Relaxed structures: Pm-3m RuAl(110) on R-3m AgScO2(01-12)

5 cells of RuAl(110) on 3 of AgScO2(01-12), with [1-1-2] along [20-2-1]; the film is strained by +2.7% and −3.8% in the plane and +1.1% along its normal. The learned potential PET-MAD placed the film on the substrate, for up to three pairs of terminations. DFT then relaxed up to 6 Å on each side of the interface, with the rest of the substrate held and the rest of the film rigid, and the same atoms of each slab alone.

The interface (21 Ag, 30 Al, 42 O, 30 Ru and 21 Sc atoms), relaxed in r2SCAN+rVV10:
144
Lattice="3.1994 6.4604 0 -6.3988 6.4604 0 0 0 43.2" pbc="T T F"
O -3.2 3.623 6.788
O -0.001 3.623 6.788
O -3.201 10.083 6.788
Ag -0.001 1.649 7.368
Sc -1.598 4.682 7.378
Sc 1.601 4.682 7.378
Ag -3.2 8.11 7.368
Ag -0.001 8.11 7.368
Sc -1.598 11.142 7.378
O -3.199 6.079 7.813
O 0 6.079 7.813
O -3.199 12.54 7.813
O -1.599 4.469 9.392
O 1.6 4.469 9.392
O -1.599 10.929 9.392
Sc -3.2 5.757 9.897
Sc 0 5.757 9.897
Sc -3.2 12.217 9.897
Ag -1.599 2.486 9.974
Ag -4.798 8.947 9.974
Ag -1.599 8.947 9.974
O -4.798 6.96 10.509
O -1.599 6.96 10.509
O 1.601 6.96 10.509
O -3.199 5.272 11.968
O 0 5.272 11.968
O -3.199 11.732 11.968
Ag -3.199 3.292 12.559
Ag 0 3.292 12.559
Sc -4.799 6.522 12.559
Sc -1.6 6.522 12.559
Sc 1.6 6.522 12.559
Ag -3.199 9.752 12.559
O 0 1.311 13.15
O -3.199 7.772 13.15
O 0 7.772 13.15
O -4.799 6.064 14.623
O -1.6 6.064 14.623
O 1.6 6.064 14.623
Sc 0 0.854 15.214
Ag -1.6 4.084 15.214
Ag 1.6 4.084 15.214
Sc -3.199 7.314 15.214
Sc 0 7.314 15.214
Ag -1.6 10.544 15.214
O -1.6 2.103 15.805
O -4.799 8.564 15.805
O -1.6 8.564 15.805
O 0 0.396 17.278
O -3.199 6.856 17.278
O 0 6.856 17.278
Sc -1.6 1.646 17.869
Ag -3.199 4.876 17.869
Ag 0 4.876 17.869
Sc -4.799 8.106 17.869
Sc -1.6 8.106 17.869
Ag -3.199 11.336 17.869
O 0 2.896 18.46
O -3.199 9.356 18.46
O 0 9.356 18.46
O -1.614 7.631 19.925
O 1.598 7.65 19.919
O -4.788 7.662 19.915
Sc 0.012 2.436 20.513
Sc -3.203 8.897 20.515
Sc -0.013 8.893 20.5
Ag -4.775 5.702 20.588
Ag 1.568 5.671 20.589
Ag -1.588 5.673 20.745
O 1.572 3.679 21.201
O -1.594 10.173 21.154
O -1.587 3.624 21.313
O -0.1 8.302 22.42
O 0.066 1.752 22.455
O -3.169 8.383 22.505
Sc -1.586 2.629 23.14
Sc -1.657 9.615 23.132
Sc -4.755 9.484 23.205
Ag -2.714 6.395 23.578
Ag 0.173 6.393 23.581
Ag -5.495 6.506 23.696
O -3.267 10.74 23.694
O -0.285 3.747 24.434
O -3.115 3.349 24.583
Al -1.714 3.842 25.8
Al 0.825 4.88 25.77
Ru -3.95 5.124 25.827
Ru -3.276 10.149 25.776
Ru 0.448 2.287 25.893
Ru -1.309 6.451 25.946
Al -3.666 7.636 25.899
Ru 1.132 7.457 25.964
Al -1.018 8.986 25.957
Al -3.022 12.695 26.063
Ru -0.425 4.356 27.935
Al -4.588 9.494 27.946
Ru -2.954 3.103 27.986
Ru 2.084 5.612 28.014
Al -2.676 5.671 27.997
Ru -4.905 6.939 28.022
Ru -2.347 8.251 27.993
Al -2.029 10.821 27.959
Al -0.74 1.752 28.056
Al -0.114 6.966 28.114
Ru 0.544 2.443 30.116
Al -1.698 3.724 30.118
Ru -3.956 4.998 30.11
Al 0.832 5.018 30.126
Al -6.197 6.306 30.12
Ru -1.405 6.293 30.14
Al -3.623 7.599 30.121
Al -1.074 8.886 30.109
Ru -3.318 10.19 30.098
Ru 1.174 7.606 30.151
Al -0.751 1.782 32.239
Al -2.671 5.658 32.239
Al -0.111 6.95 32.239
Al -4.59 9.534 32.239
Al -2.031 10.826 32.239
Ru -2.991 3.074 32.253
Ru -0.431 4.366 32.253
Ru 2.128 5.658 32.253
Ru -4.91 6.95 32.253
Ru -2.351 8.242 32.253
Ru 0.53 2.427 34.346
Ru -3.949 5.011 34.346
Ru -1.39 6.303 34.346
Ru 1.17 7.595 34.346
Ru -3.309 10.179 34.346
Al -1.71 3.719 34.367
Al 0.85 5.011 34.367
Al -6.189 6.303 34.367
Al -3.629 7.595 34.367
Al -1.07 8.887 34.367
Al -0.748 1.782 36.461
Ru -2.987 3.072 36.459
Ru -0.428 4.364 36.459
Al -2.667 5.658 36.461
Ru 2.132 5.657 36.459
Ru -4.907 6.949 36.459
Al -0.108 6.95 36.461
Ru -2.347 8.241 36.459
Al -4.587 9.534 36.461
Al -2.028 10.826 36.461

The strained slab of Pm-3m RuAl(110) alone (30 Al and 30 Ru atoms), relaxed in r2SCAN+rVV10:
60
Lattice="3.1994 6.4604 0 -6.3988 6.4604 0 0 0 24" pbc="T T F"
Ru 0.519 2.454 6.722
Al -1.72 3.746 6.704
Ru -3.96 5.039 6.722
Al 0.839 5.039 6.704
Al -6.2 6.331 6.703
Ru -1.401 6.33 6.722
Al -3.64 7.623 6.704
Ru 1.158 7.622 6.721
Al -1.081 8.915 6.704
Ru -3.321 10.207 6.722
Al -0.76 1.806 8.83
Ru -3 3.099 8.821
Ru -0.44 4.391 8.822
Al -2.68 5.683 8.83
Ru 2.119 5.683 8.821
Ru -4.919 6.975 8.822
Al -0.12 6.975 8.83
Ru -2.36 8.267 8.822
Al -4.599 9.559 8.83
Al -2.04 10.851 8.83
Ru 0.519 2.453 10.935
Al -1.721 3.746 10.935
Ru -3.96 5.037 10.936
Al 0.839 5.038 10.935
Al -6.2 6.33 10.935
Ru -1.401 6.33 10.936
Al -3.64 7.622 10.935
Ru 1.159 7.622 10.935
Al -1.081 8.914 10.935
Ru -3.32 10.206 10.935
Al -0.761 1.806 13.051
Ru -3 3.099 13.066
Ru -0.441 4.391 13.066
Al -2.681 5.683 13.051
Ru 2.119 5.683 13.066
Ru -4.92 6.975 13.066
Al -0.121 6.975 13.051
Ru -2.36 8.267 13.066
Al -4.6 9.559 13.051
Al -2.041 10.851 13.051
Ru 0.52 2.451 15.159
Al -1.72 3.743 15.18
Ru -3.959 5.036 15.159
Al 0.84 5.035 15.18
Al -6.199 6.328 15.18
Ru -1.4 6.328 15.159
Al -3.639 7.62 15.18
Ru 1.16 7.62 15.159
Al -1.08 8.912 15.18
Ru -3.319 10.204 15.159
Al -0.758 1.807 17.274
Ru -2.997 3.097 17.272
Ru -0.438 4.389 17.272
Al -2.677 5.683 17.274
Ru 2.122 5.681 17.272
Ru -4.917 6.973 17.272
Al -0.118 6.975 17.274
Ru -2.357 8.265 17.272
Al -4.597 9.559 17.274
Al -2.037 10.851 17.274
